Relaxed surfaces of MgSe4Al2 (P-3m1)

Miller indices refer to the conventional cell with roughly a = 3.9 Å, c = 12.9 Å. A slab's termination, or an adsorbate's site, needn't be the most stable one. Unless it was free, the lattice is the bulk crystal's, which may come from another functional.

A (0001) slab (2 Al, 1 Mg and 4 Se atoms), relaxed in r2SCAN+rVV10:
7
Lattice="3.8767 0 0 -1.9383 3.3573 0 0 0 23.8551" pbc="T T F"
Se 0 2.238 7.16
Al 1.938 1.119 8.21
Se 1.938 1.119 10.495
Mg 0 0 11.928
Se 0 2.238 13.36
Al 0 2.238 15.645
Se 1.938 1.119 16.695
